Relaxed structures from a DFT study of an adlayer of SiH3 on Si-terminated HfSi(210) (axes b < c < a)

They can include metastable forms and reference structures, such as a clean host or a free molecule. Learned potentials proposed many of the starting structures, and made any amorphous part.

A slab (H12Hf24Si28), relaxed in rev-vdW-DF2 with the first 20 atoms held:
64
Lattice="11.48 0 0 -4.7718 9.3161 0 0 0 22.5" pbc="T T F"
Si 0.788 1.233 6
Si 4.815 4.577 6
Si -1.598 5.891 6
Si 2.429 9.235 6
Hf 9.566 1.217 6.156
Hf 3.223 2.393 6.156
Hf 7.18 5.875 6.156
Hf 0.837 7.051 6.156
Hf 6.514 2.595 6.669
Hf 0.172 3.771 6.669
Hf 4.129 7.253 6.669
Hf -2.214 8.428 6.669
Si 4.923 0.411 6.825
Si 8.95 3.754 6.825
Si 2.537 5.069 6.825
Si 6.564 8.412 6.825
Si 2.329 3.303 8.543
Si 7.395 4.618 8.543
Si -0.057 7.961 8.543
Si 5.009 9.276 8.543
Hf 0.749 1.103 8.749
Hf 2.305 9.271 8.74
Hf 4.683 4.599 8.767
Hf -1.641 5.765 8.75
Hf 4.036 1.333 9.241
Hf 9.172 2.496 9.225
Hf 1.633 5.994 9.237
Hf 6.798 7.138 9.232
Si 6.459 2.513 9.372
Si 0.079 3.756 9.355
Si 4.07 7.175 9.357
Si -2.307 8.416 9.363
Si -0.178 2.091 11.24
Hf 7.376 4.559 11.181
Hf -0.16 8.006 11.224
Si 2.566 7.958 11.203
Hf 4.957 9.202 11.223
Hf 2.273 3.282 11.306
Si 5.007 3.278 11.296
Si -2.544 6.756 11.294
Hf 1.599 0.148 11.696
Hf 6.838 1.228 11.724
Hf -0.792 4.784 11.655
Hf 4.428 5.892 11.689
Si 4.083 1.17 12.022
Si 9.085 2.649 12.019
Si 1.697 5.824 11.972
Si 6.682 7.239 12.065
H -0.369 8.032 13.31
H 1.207 0.563 13.625
H 4.331 5.503 13.643
Si 0.195 6.581 13.585
H 7.09 0.777 13.725
Si 1.594 2.128 13.745
Si 3.387 4.193 13.75
H -0.899 5.453 13.681
Si 3.69 9.277 13.72
H 0.316 2.593 14.392
H 4.422 3.339 14.422
H 3.178 8.027 14.388
H 9.194 0.723 14.787
H 2.52 4.756 14.845
H 2.555 1.925 14.887
H 0.656 6.678 14.996

A slab (H12Hf24Si28), relaxed in rev-vdW-DF2 with the first 20 atoms held:
64
Lattice="11.48 0 0 -4.7718 9.3161 0 0 0 22.5" pbc="T T F"
Si 0.788 1.233 6
Si 4.815 4.577 6
Si -1.598 5.891 6
Si 2.429 9.235 6
Hf 9.566 1.217 6.156
Hf 3.223 2.393 6.156
Hf 7.18 5.875 6.156
Hf 0.837 7.051 6.156
Hf 6.514 2.595 6.669
Hf 0.172 3.771 6.669
Hf 4.129 7.253 6.669
Hf -2.214 8.428 6.669
Si 4.923 0.411 6.825
Si 8.95 3.754 6.825
Si 2.537 5.069 6.825
Si 6.564 8.412 6.825
Si 2.329 3.303 8.543
Si 7.395 4.618 8.543
Si -0.057 7.961 8.543
Si 5.009 9.276 8.543
Hf 2.308 9.275 8.742
Hf 0.743 1.113 8.751
Hf 4.681 4.602 8.761
Hf -1.651 5.766 8.755
Hf 4.029 1.327 9.237
Hf 9.171 2.514 9.233
Hf 1.643 5.995 9.216
Hf 6.795 7.134 9.226
Si 4.071 7.18 9.348
Si 6.448 2.514 9.376
Si 0.087 3.773 9.359
Si -2.32 8.423 9.357
Si -0.132 2.081 11.224
Hf 7.352 4.554 11.235
Si 2.545 7.936 11.215
Hf -0.147 7.994 11.171
Hf 4.961 9.177 11.218
Hf 2.257 3.331 11.318
Si 4.982 3.268 11.302
Si -2.55 6.77 11.292
Hf 1.587 0.127 11.708
Hf 6.778 1.192 11.728
Hf -0.796 4.792 11.665
Hf 4.364 5.883 11.682
Si 9.096 2.502 11.932
Si 4.064 1.145 12.035
Si 1.565 5.908 12.01
Si 6.65 7.242 12.034
H 7.438 4.774 13.323
H 1.198 0.578 13.628
Si 8.827 4.072 13.591
H 4.27 5.558 13.646
H 7.129 0.762 13.718
Si 1.561 2.147 13.748
H -1.404 5.055 13.669
Si 3.737 9.265 13.719
Si 3.313 4.256 13.766
H 0.262 2.584 14.376
H 4.351 3.408 14.447
H 3.24 8.034 14.425
H 9.223 0.771 14.757
H 2.435 4.817 14.85
H 2.5 1.956 14.909
H 8.699 3.632 15.007

A slab (H15Hf24Si29), relaxed in rev-vdW-DF2 with the first 20 atoms held:
68
Lattice="11.48 0 0 -4.7718 9.3161 0 0 0 22.5" pbc="T T F"
Si 0.788 1.233 6
Si 4.815 4.577 6
Si -1.598 5.891 6
Si 2.429 9.235 6
Hf 9.566 1.217 6.156
Hf 3.223 2.393 6.156
Hf 7.18 5.875 6.156
Hf 0.837 7.051 6.156
Hf 6.514 2.595 6.669
Hf 0.172 3.771 6.669
Hf 4.129 7.253 6.669
Hf -2.214 8.428 6.669
Si 4.923 0.411 6.825
Si 8.95 3.754 6.825
Si 2.537 5.069 6.825
Si 6.564 8.412 6.825
Si 2.329 3.303 8.543
Si 7.395 4.618 8.543
Si -0.057 7.961 8.543
Si 5.009 9.276 8.543
Hf 0.749 1.1 8.746
Hf -1.644 5.76 8.745
Hf 2.298 9.284 8.733
Hf 4.677 4.602 8.764
Hf 4.038 1.331 9.242
Hf 9.171 2.5 9.221
Hf 1.625 5.996 9.23
Si 0.079 3.752 9.348
Hf 6.79 7.133 9.284
Si 4.056 7.184 9.342
Si 6.459 2.521 9.379
Si -2.312 8.418 9.354
Si -0.172 2.094 11.229
Hf 7.375 4.539 11.247
Si -2.538 6.762 11.245
Hf -0.173 8.009 11.227
Si 2.549 7.97 11.194
Hf 4.922 9.227 11.214
Hf 2.274 3.288 11.302
Si 5 3.282 11.29
Hf -0.792 4.782 11.637
Hf 4.378 5.89 11.638
Hf 1.621 0.169 11.681
Hf 6.839 1.231 11.732
Si 4.088 1.183 12.026
Si 9.105 2.625 12.009
Si 1.68 5.828 11.955
Si 6.633 7.354 12.104
H -0.363 8.021 13.315
H 7.381 4.444 13.357
H 1.236 0.561 13.617
H 4.281 5.557 13.597
Si 0.191 6.562 13.578
H 7.115 0.791 13.729
Si 1.613 2.13 13.74
Si 3.377 4.217 13.727
H -0.868 5.399 13.661
Si 3.731 9.304 13.722
Si 7.247 5.919 13.866
H 0.334 2.589 14.391
H 4.443 3.399 14.4
H 3.225 8.053 14.397
H -2.935 6.246 14.532
H 9.204 0.771 14.797
H 2.519 4.776 14.833
H 2.581 1.938 14.878
H 6.198 5.815 14.921
H 0.64 6.648 14.994

A slab (H15Hf24Si29), relaxed in rev-vdW-DF2 with the first 20 atoms held:
68
Lattice="11.48 0 0 -4.7718 9.3161 0 0 0 22.5" pbc="T T F"
Si 0.788 1.233 6
Si 4.815 4.577 6
Si -1.598 5.891 6
Si 2.429 9.235 6
Hf 9.566 1.217 6.156
Hf 3.223 2.393 6.156
Hf 7.18 5.875 6.156
Hf 0.837 7.051 6.156
Hf 6.514 2.595 6.669
Hf 0.172 3.771 6.669
Hf 4.129 7.253 6.669
Hf -2.214 8.428 6.669
Si 4.923 0.411 6.825
Si 8.95 3.754 6.825
Si 2.537 5.069 6.825
Si 6.564 8.412 6.825
Si 2.329 3.303 8.543
Si 7.395 4.618 8.543
Si -0.057 7.961 8.543
Si 5.009 9.276 8.543
Hf -1.65 5.764 8.74
Hf 2.301 9.279 8.737
Hf 0.722 1.098 8.759
Hf 4.682 4.619 8.751
Hf 4.024 1.334 9.229
Hf 9.179 2.49 9.239
Hf 1.63 5.999 9.23
Si 0.069 3.76 9.335
Hf 6.787 7.132 9.267
Si -2.315 8.42 9.349
Si 6.459 2.517 9.357
Si 4.064 7.186 9.372
Hf 2.282 3.32 11.195
Si 5.018 3.292 11.233
Hf 7.4 4.516 11.234
Si -2.512 6.759 11.243
Hf -0.159 8.031 11.225
Si 2.572 7.977 11.215
Si -0.143 2.141 11.286
Hf 4.97 9.233 11.325
Hf -0.785 4.77 11.642
Hf 1.611 0.143 11.667
Hf 6.79 1.227 11.694
Hf 4.359 5.856 11.672
Si 4.027 1.22 12.036
Si 9.085 2.618 12.023
Si 1.677 5.836 11.957
Si 6.652 7.246 12.019
H 7.435 4.431 13.347
H -0.394 8.022 13.309
H 1.277 0.221 13.636
H 6.902 0.709 13.633
Si 0.193 6.572 13.576
Si 11.136 0.286 13.749
Si 3.42 4.032 13.669
H -0.873 5.415 13.659
H 4.177 5.442 13.67
Si 8.394 0.086 13.752
Si 7.215 5.891 13.858
H -0.408 1.624 14.428
H 4.473 3.236 14.39
H 3.227 8.097 14.395
H -2.995 6.285 14.541
H 2.381 4.37 14.707
H 6.305 8.569 14.848
H 8.788 0.974 14.903
H 6.145 5.734 14.883
H 0.637 6.662 14.995

A slab (H15Hf24Si29), relaxed in rev-vdW-DF2 with the first 20 atoms held:
68
Lattice="11.48 0 0 -4.7718 9.3161 0 0 0 22.5" pbc="T T F"
Si 0.788 1.233 6
Si 4.815 4.577 6
Si -1.598 5.891 6
Si 2.429 9.235 6
Hf 9.566 1.217 6.156
Hf 3.223 2.393 6.156
Hf 7.18 5.875 6.156
Hf 0.837 7.051 6.156
Hf 6.514 2.595 6.669
Hf 0.172 3.771 6.669
Hf 4.129 7.253 6.669
Hf -2.214 8.428 6.669
Si 4.923 0.411 6.825
Si 8.95 3.754 6.825
Si 2.537 5.069 6.825
Si 6.564 8.412 6.825
Si 2.329 3.303 8.543
Si 7.395 4.618 8.543
Si -0.057 7.961 8.543
Si 5.009 9.276 8.543
Hf -1.65 5.759 8.742
Hf 2.299 9.268 8.745
Hf 0.727 1.099 8.759
Hf 4.676 4.605 8.781
Hf 9.186 2.488 9.228
Hf 1.628 5.995 9.223
Hf 4.031 1.345 9.261
Si 6.475 2.51 9.335
Si 0.072 3.754 9.337
Hf 6.795 7.135 9.262
Si -2.31 8.422 9.345
Si 4.064 7.182 9.368
Hf 2.224 3.299 11.23
Si 5.006 3.287 11.22
Hf 7.387 4.506 11.24
Si -2.519 6.748 11.239
Hf -0.165 8.005 11.237
Si 2.57 7.978 11.22
Si -0.165 2.118 11.271
Hf 4.963 9.221 11.327
Hf -0.793 4.766 11.634
Hf 1.597 0.113 11.656
Hf 6.797 1.231 11.685
Hf 4.363 5.862 11.668
Si 9.084 2.614 12.018
Si 1.682 5.848 11.951
Si 6.651 7.239 12.022
Si 4.025 1.205 12.061
H 7.424 4.407 13.347
H -0.401 8.014 13.316
H 2.284 3.504 13.405
Si 3.839 3.768 13.354
H 1.278 0.251 13.626
H 6.903 0.722 13.63
H 4.033 5.347 13.641
Si 0.164 6.547 13.56
Si 8.384 0.078 13.748
Si 11.136 0.277 13.746
H -0.872 5.36 13.659
Si 7.192 5.872 13.852
H -0.414 1.618 14.421
H 3.207 8.097 14.401
H 4.414 3.175 14.594
H -3.035 6.243 14.582
H 6.094 5.707 14.85
H 8.792 0.966 14.896
H 6.325 8.567 14.854
H 0.633 6.622 14.973

A slab (H15Hf24Si29), relaxed in rev-vdW-DF2 with the first 20 atoms held:
68
Lattice="11.48 0 0 -4.7718 9.3161 0 0 0 22.5" pbc="T T F"
Si 0.788 1.233 6
Si 4.815 4.577 6
Si -1.598 5.891 6
Si 2.429 9.235 6
Hf 9.566 1.217 6.156
Hf 3.223 2.393 6.156
Hf 7.18 5.875 6.156
Hf 0.837 7.051 6.156
Hf 6.514 2.595 6.669
Hf 0.172 3.771 6.669
Hf 4.129 7.253 6.669
Hf -2.214 8.428 6.669
Si 4.923 0.411 6.825
Si 8.95 3.754 6.825
Si 2.537 5.069 6.825
Si 6.564 8.412 6.825
Si 2.329 3.303 8.543
Si 7.395 4.618 8.543
Si -0.057 7.961 8.543
Si 5.009 9.276 8.543
Hf 4.692 4.633 8.729
Hf 0.725 1.108 8.766
Hf -1.658 5.77 8.751
Hf 2.298 9.274 8.75
Hf 4.028 1.335 9.23
Hf 9.177 2.487 9.216
Hf 1.646 5.987 9.212
Hf 6.797 7.152 9.235
Si 6.462 2.527 9.36
Si 0.068 3.769 9.354
Si 4.076 7.185 9.371
Si -2.31 8.426 9.368
Hf 2.265 3.347 11.177
Si 4.968 3.338 11.181
Si 2.562 7.941 11.243
Si -0.146 2.133 11.286
Hf 7.374 4.542 11.303
Si -2.543 6.768 11.27
Hf -0.141 8.004 11.266
Hf 4.974 9.197 11.297
Hf 1.618 0.137 11.704
Hf 6.766 1.216 11.698
Hf -0.798 4.771 11.688
Hf 4.406 5.886 11.716
Si 9.053 2.554 11.941
Si 4.01 1.335 12.004
Si 1.632 5.857 12.028
Si 6.69 7.236 12.005
H -0.075 7.888 13.328
H 1.25 0.38 13.624
H 6.876 0.57 13.594
H 4.495 5.146 13.585
Si 8.395 0.018 13.738
Si 11.08 0.325 13.728
Si 6.007 4.596 13.734
H -1.143 4.83 13.653
Si 8.721 4.726 13.765
Si -1.337 8.734 13.759
H 5.63 3.251 14.3
H -0.538 1.682 14.359
H 3.265 8.01 14.359
H -2.901 6.009 14.524
H -2.101 7.749 14.585
H 4.04 0.386 14.729
H 8.687 3.627 14.789
H 6.329 8.634 14.846
H 8.738 0.92 14.891
H 6.351 5.463 14.913

A slab (H18Hf24Si30), relaxed in rev-vdW-DF2 with the first 20 atoms held:
72
Lattice="11.48 0 0 -4.7718 9.3161 0 0 0 22.5" pbc="T T F"
Si 0.788 1.233 6
Si 4.815 4.577 6
Si -1.598 5.891 6
Si 2.429 9.235 6
Hf 9.566 1.217 6.156
Hf 3.223 2.393 6.156
Hf 7.18 5.875 6.156
Hf 0.837 7.051 6.156
Hf 6.514 2.595 6.669
Hf 0.172 3.771 6.669
Hf 4.129 7.253 6.669
Hf -2.214 8.428 6.669
Si 4.923 0.411 6.825
Si 8.95 3.754 6.825
Si 2.537 5.069 6.825
Si 6.564 8.412 6.825
Si 2.329 3.303 8.543
Si 7.395 4.618 8.543
Si -0.057 7.961 8.543
Si 5.009 9.276 8.543
Hf 4.683 4.631 8.736
Hf 2.297 9.289 8.736
Hf 0.729 1.105 8.76
Hf -1.657 5.763 8.76
Hf 4.028 1.332 9.217
Hf 9.179 2.49 9.227
Hf 1.643 5.99 9.217
Hf 6.793 7.148 9.228
Si 6.456 2.534 9.356
Si 0.074 3.764 9.368
Si 4.07 7.192 9.356
Si -2.312 8.422 9.368
Si 4.965 3.345 11.193
Si 2.579 8.002 11.193
Si -0.154 2.102 11.268
Hf 2.253 3.346 11.269
Hf 7.361 4.534 11.29
Si -2.539 6.76 11.268
Hf -0.133 8.004 11.269
Hf 4.976 9.192 11.29
Hf 1.618 0.116 11.713
Hf 6.772 1.248 11.699
Hf -0.768 4.774 11.713
Hf 4.386 5.906 11.699
Si 4.021 1.323 11.97
Si 9.071 2.561 11.98
Si 1.635 5.981 11.971
Si 6.685 7.219 11.98
H 2.36 3.295 13.339
H -0.026 7.953 13.339
H 1.227 0.313 13.639
H 6.856 0.54 13.571
H -1.161 4.97 13.639
H 4.469 5.2 13.572
Si 11.057 0.164 13.729
Si 5.976 4.612 13.715
Si 8.669 4.821 13.728
Si 3.592 9.271 13.714
Si 1.084 4.117 13.769
Si -1.302 8.774 13.769
H 5.572 3.274 14.283
H 3.19 7.933 14.284
H -0.604 1.47 14.44
H -2.992 6.127 14.439
H 0.356 3.128 14.624
H -2.029 7.785 14.623
H 4.062 0.457 14.716
H 1.675 5.117 14.716
H 8.708 3.762 14.797
H 6.325 8.422 14.799
H 8.703 0.814 14.901
H 6.315 5.468 14.904

A slab (H18Hf24Si30), relaxed in rev-vdW-DF2 with the first 20 atoms held:
72
Lattice="11.48 0 0 -4.7718 9.3161 0 0 0 22.5" pbc="T T F"
Si 0.788 1.233 6
Si 4.815 4.577 6
Si -1.598 5.891 6
Si 2.429 9.235 6
Hf 9.566 1.217 6.156
Hf 3.223 2.393 6.156
Hf 7.18 5.875 6.156
Hf 0.837 7.051 6.156
Hf 6.514 2.595 6.669
Hf 0.172 3.771 6.669
Hf 4.129 7.253 6.669
Hf -2.214 8.428 6.669
Si 4.923 0.411 6.825
Si 8.95 3.754 6.825
Si 2.537 5.069 6.825
Si 6.564 8.412 6.825
Si 2.329 3.303 8.543
Si 7.395 4.618 8.543
Si -0.057 7.961 8.543
Si 5.009 9.276 8.543
Hf 4.687 4.635 8.734
Hf -1.656 5.766 8.745
Hf 2.302 9.287 8.748
Hf 0.723 1.108 8.762
Hf 4.025 1.332 9.214
Hf 9.175 2.494 9.235
Hf 1.639 5.973 9.238
Hf 6.793 7.151 9.231
Si 6.456 2.531 9.351
Si 0.064 3.776 9.381
Si 4.062 7.19 9.363
Si -2.31 8.424 9.356
Si -0.154 2.11 11.239
Hf 2.258 3.307 11.21
Si 4.958 3.334 11.174
Si -2.55 6.761 11.218
Si 2.597 8.021 11.238
Hf 7.338 4.532 11.301
Hf -0.129 8.019 11.259
Hf 4.987 9.204 11.306
Hf 1.622 0.116 11.697
Hf 6.765 1.251 11.697
Hf 4.416 5.898 11.689
Hf -0.806 4.739 11.833
Si 4.03 1.31 11.96
Si 9.062 2.57 12.002
Si 1.636 5.951 11.956
Si 6.687 7.226 11.992
H 2.224 3.103 13.297
H -0.032 7.958 13.322
H 1.273 0.321 13.624
H 6.894 0.656 13.604
Si 1.334 4.36 13.608
H 4.393 5.173 13.554
H -1.431 5.432 13.576
Si 8.401 0.065 13.737
Si 11.096 0.282 13.728
H -0.149 3.868 13.652
Si 5.883 4.529 13.699
Si 8.522 4.934 13.767
Si -1.332 8.752 13.754
H 5.45 3.187 14.23
H -0.474 1.636 14.385
H 8.199 6.233 14.438
H 3.239 8.066 14.366
H -2.014 7.739 14.617
H 4.012 0.445 14.703
H 6.345 8.592 14.847
H 8.761 0.963 14.89
H 8.714 3.915 14.856
H 6.202 5.34 14.927
H 1.673 4.734 15.009

A slab (H18Hf24Si30), relaxed in rev-vdW-DF2 with the first 20 atoms held:
72
Lattice="11.48 0 0 -4.7718 9.3161 0 0 0 22.5" pbc="T T F"
Si 0.788 1.233 6
Si 4.815 4.577 6
Si -1.598 5.891 6
Si 2.429 9.235 6
Hf 9.566 1.217 6.156
Hf 3.223 2.393 6.156
Hf 7.18 5.875 6.156
Hf 0.837 7.051 6.156
Hf 6.514 2.595 6.669
Hf 0.172 3.771 6.669
Hf 4.129 7.253 6.669
Hf -2.214 8.428 6.669
Si 4.923 0.411 6.825
Si 8.95 3.754 6.825
Si 2.537 5.069 6.825
Si 6.564 8.412 6.825
Si 2.329 3.303 8.543
Si 7.395 4.618 8.543
Si -0.057 7.961 8.543
Si 5.009 9.276 8.543
Hf -1.662 5.774 8.747
Hf 0.726 1.106 8.758
Hf 4.683 4.627 8.76
Hf 2.299 9.276 8.753
Hf 4.029 1.343 9.222
Hf 9.176 2.495 9.213
Hf 1.653 6 9.2
Hf 6.79 7.146 9.24
Si 0.077 3.77 9.34
Si 6.459 2.531 9.354
Si 4.079 7.189 9.38
Si -2.314 8.428 9.361
Si 5.004 3.312 11.228
Si -0.154 2.13 11.254
Hf 2.251 3.376 11.258
Hf 7.401 4.553 11.302
Si -2.539 6.782 11.277
Hf -0.149 8.029 11.262
Si 2.572 7.968 11.254
Hf 4.971 9.206 11.312
Hf -0.804 4.778 11.633
Hf 1.608 0.133 11.695
Hf 6.766 1.232 11.699
Hf 4.356 5.852 11.753
Si 9.057 2.549 11.931
Si 1.542 5.954 11.94
Si 4.016 1.31 11.979
Si 6.677 7.249 11.984
H 1.811 3.299 13.248
H -0.108 7.911 13.337
H 1.245 0.435 13.61
H 6.875 0.635 13.608
H -0.984 4.701 13.597
Si 8.387 0.053 13.745
Si 11.08 0.368 13.73
H 4.596 5.457 13.682
Si 2.892 4.333 13.774
Si 8.866 4.683 13.764
Si 6.254 4.919 13.763
Si -1.373 8.754 13.76
H -0.532 1.735 14.343
H 3.245 8.056 14.384
H 5.858 3.678 14.513
H 3.746 3.451 14.63
H -2.606 5.953 14.561
H -2.134 7.768 14.592
H 3.99 0.418 14.727
H 2.081 5.178 14.707
H 8.815 3.561 14.76
H 6.54 5.957 14.808
H 8.745 0.959 14.892
H 6.342 8.698 14.865

A slab (H18Hf24Si30), relaxed in rev-vdW-DF2 with the first 20 atoms held:
72
Lattice="11.48 0 0 -4.7718 9.3161 0 0 0 22.5" pbc="T T F"
Si 0.788 1.233 6
Si 4.815 4.577 6
Si -1.598 5.891 6
Si 2.429 9.235 6
Hf 9.566 1.217 6.156
Hf 3.223 2.393 6.156
Hf 7.18 5.875 6.156
Hf 0.837 7.051 6.156
Hf 6.514 2.595 6.669
Hf 0.172 3.771 6.669
Hf 4.129 7.253 6.669
Hf -2.214 8.428 6.669
Si 4.923 0.411 6.825
Si 8.95 3.754 6.825
Si 2.537 5.069 6.825
Si 6.564 8.412 6.825
Si 2.329 3.303 8.543
Si 7.395 4.618 8.543
Si -0.057 7.961 8.543
Si 5.009 9.276 8.543
Hf 0.735 1.101 8.745
Hf 2.3 9.274 8.742
Hf 4.683 4.614 8.751
Hf -1.659 5.757 8.759
Hf 4.03 1.33 9.206
Hf 9.187 2.486 9.213
Hf 6.798 7.146 9.199
Hf 1.635 6.005 9.282
Si 6.46 2.519 9.355
Si 0.08 3.764 9.361
Si 4.074 7.179 9.362
Si -2.306 8.422 9.356
Si -0.143 2.076 11.249
Si 4.954 3.284 11.238
Hf -0.135 8.022 11.222
Si 2.614 7.998 11.234
Hf 2.25 3.318 11.256
Hf 7.361 4.52 11.298
Si -2.521 6.766 11.27
Hf 5.022 9.184 11.343
Hf 1.604 0.102 11.682
Hf 6.795 1.234 11.688
Hf -0.786 4.744 11.695
Hf 4.415 5.871 11.681
Si 9.089 2.561 11.936
Si 6.694 7.18 11.897
Si 4.025 1.228 12
Si 1.702 5.917 12.068
H 2.28 3.076 13.283
H -0.348 8.194 13.256
H 7.003 0.792 13.642
H -1.143 4.776 13.616
H 4.513 5.318 13.604
H 1.328 0.023 13.666
Si 0.909 3.743 13.704
Si 6 4.665 13.729
Si 8.678 4.899 13.713
Si 8.567 0.405 13.807
Si 0.627 7.12 13.847
Si 6.439 9.101 13.833
H 5.596 3.355 14.348
H -2.845 6.263 14.347
H 0.218 2.622 14.403
H 6.461 7.843 14.646
H 1.634 7.867 14.644
H 8.913 1.543 14.713
H 3.552 8.548 14.72
H 8.668 3.91 14.846
H 1.436 4.635 14.792
H -0.269 6.41 14.794
H -0.366 0.863 14.877
H 6.387 5.536 14.893

A slab (H21Hf24Si31), relaxed in rev-vdW-DF2 with the first 20 atoms held:
76
Lattice="11.48 0 0 -4.7718 9.3161 0 0 0 22.5" pbc="T T F"
Si 0.788 1.233 6
Si 4.815 4.577 6
Si -1.598 5.891 6
Si 2.429 9.235 6
Hf 9.566 1.217 6.156
Hf 3.223 2.393 6.156
Hf 7.18 5.875 6.156
Hf 0.837 7.051 6.156
Hf 6.514 2.595 6.669
Hf 0.172 3.771 6.669
Hf 4.129 7.253 6.669
Hf -2.214 8.428 6.669
Si 4.923 0.411 6.825
Si 8.95 3.754 6.825
Si 2.537 5.069 6.825
Si 6.564 8.412 6.825
Si 2.329 3.303 8.543
Si 7.395 4.618 8.543
Si -0.057 7.961 8.543
Si 5.009 9.276 8.543
Hf 0.739 1.097 8.749
Hf 2.301 9.275 8.741
Hf 4.685 4.606 8.754
Hf -1.658 5.75 8.756
Hf 9.191 2.488 9.216
Hf 6.799 7.142 9.199
Hf 4.032 1.32 9.264
Hf 1.635 6.004 9.27
Si -2.303 8.413 9.348
Si 6.459 2.514 9.357
Si 0.085 3.759 9.361
Si 4.079 7.176 9.353
Hf 2.246 3.339 11.235
Hf -0.124 8 11.205
Si 2.623 7.994 11.221
Si -0.137 2.08 11.252
Si 4.967 3.294 11.255
Hf 7.375 4.518 11.293
Si -2.517 6.766 11.272
Hf 5.035 9.182 11.328
Hf 1.577 0.082 11.655
Hf 6.842 1.235 11.67
Hf -0.777 4.747 11.692
Hf 4.42 5.877 11.671
Si 9.104 2.557 11.947
Si 6.699 7.176 11.9
Si 1.709 5.917 12.043
Si 4.039 1.207 12.152
H 2.281 3.137 13.232
H -0.316 8.184 13.214
H 1.326 0.051 13.639
H 7.009 0.667 13.583
H -1.113 4.707 13.613
H 4.523 5.363 13.601
Si 0.893 3.744 13.684
Si 6.037 4.762 13.72
Si 8.696 4.891 13.709
Si 8.566 0.315 13.79
Si 0.61 7.076 13.829
Si 6.443 9.123 13.815
H -2.787 6.255 14.345
H 0.275 2.593 14.401
H 5.671 3.463 14.374
Si 4.067 1.294 14.558
H 1.614 7.804 14.649
H 6.467 7.877 14.646
H 8.863 1.437 14.734
H 3.539 8.433 14.666
H -0.369 0.901 14.84
H 8.675 3.899 14.842
H 1.425 4.645 14.766
H -0.331 6.407 14.762
H 6.41 5.656 14.87
H 3.314 0.076 14.998
H 5.438 1.198 15.141
H 3.384 2.502 15.107

A slab (H21Hf24Si31), relaxed in rev-vdW-DF2 with the first 20 atoms held:
76
Lattice="11.48 0 0 -4.7718 9.3161 0 0 0 22.5" pbc="T T F"
Si 0.788 1.233 6
Si 4.815 4.577 6
Si -1.598 5.891 6
Si 2.429 9.235 6
Hf 9.566 1.217 6.156
Hf 3.223 2.393 6.156
Hf 7.18 5.875 6.156
Hf 0.837 7.051 6.156
Hf 6.514 2.595 6.669
Hf 0.172 3.771 6.669
Hf 4.129 7.253 6.669
Hf -2.214 8.428 6.669
Si 4.923 0.411 6.825
Si 8.95 3.754 6.825
Si 2.537 5.069 6.825
Si 6.564 8.412 6.825
Si 2.329 3.303 8.543
Si 7.395 4.618 8.543
Si -0.057 7.961 8.543
Si 5.009 9.276 8.543
Hf 4.682 4.609 8.749
Hf 2.296 9.29 8.722
Hf 0.741 1.1 8.752
Hf -1.648 5.76 8.753
Hf 9.187 2.486 9.202
Hf 1.634 5.985 9.207
Hf 6.8 7.139 9.203
Hf 4.047 1.334 9.267
Si 4.075 7.174 9.336
Si 6.472 2.52 9.385
Si 0.077 3.764 9.371
Si -2.304 8.417 9.364
Si 2.567 7.979 11.11
Si -0.157 2.104 11.228
Si 4.968 3.352 11.223
Hf 2.245 3.381 11.271
Hf 7.38 4.543 11.324
Si -2.533 6.733 11.25
Hf -0.149 7.971 11.254
Hf 4.985 9.17 11.259
Hf 1.545 0.09 11.686
Hf -0.778 4.751 11.728
Hf 4.364 5.915 11.692
Hf 6.75 1.23 11.778
Si 9.069 2.507 11.901
Si 6.696 7.219 11.921
Si 3.949 1.283 12.049
Si 1.628 5.984 11.967
H 2.389 3.322 13.317
H -0.209 7.918 13.337
H 2.063 9.273 13.316
H 1.153 0.483 13.589
H 6.48 2.22 13.603
H 4.584 5.494 13.636
Si 3.641 9.017 13.639
Si 11.01 0.25 13.692
H -1.115 4.732 13.684
Si -1.684 8.405 13.671
Si 1.071 4.067 13.775
Si 8.724 4.464 13.806
Si 6.18 5.232 13.8
Si 5.131 1.599 14.136
H 3.325 7.645 14.186
H -0.789 1.546 14.367
H -2.214 7.224 14.412
H 8.76 3.197 14.611
H 6.491 6.444 14.617
H 0.474 3.026 14.668
H 1.615 5.113 14.702
H 3.419 0.079 14.767
H 8.523 0.593 14.849
H 4.368 2.706 14.775
H 5.986 4.164 14.848
H 6.324 8.551 14.798
H 8.613 5.507 14.888
H 5.593 0.633 15.167
